Relaxed structures from a DFT study of gaseous RuH2(CO); name: carbonyldihydridoruthenium

They can include metastable forms and fragments. An ion may have rearranged or come apart. Learned potentials proposed many of the starting structures.

The neutral form of RuH2(CO) (1 C, 2 H, 1 O and 1 Ru atoms, singlet), relaxed in ωB97X-D3(BJ):
5
pbc="F F F"
Ru -0.921 -0.544 -0.208
H -0.842 0.777 -1.01
H -1.027 0.287 1.092
C 0.831 -0.349 -0.008
O 1.959 -0.171 0.134

The cation of RuH2(CO) (1 C, 2 H, 1 O and 1 Ru atoms, charge +1, doublet), relaxed in ωB97X-D3(BJ):
5
pbc="F F F"
Ru -0.539 -0.335 -0.999
H -1.239 0.633 0.131
H -1.304 -0.22 0.452
C 1.061 -0.11 -0.078
O 2.021 0.032 0.494

The anion of RuH2(CO) (1 C, 2 H, 1 O and 1 Ru atoms, charge -1, doublet), relaxed in ωB97X-D3(BJ):
5
pbc="F F F"
Ru -0.413 0.401 -0.394
H -1.865 1.158 -1.188
H -1.02 -0.697 0.562
C 1.147 -0.224 0.286
O 2.152 -0.638 0.735
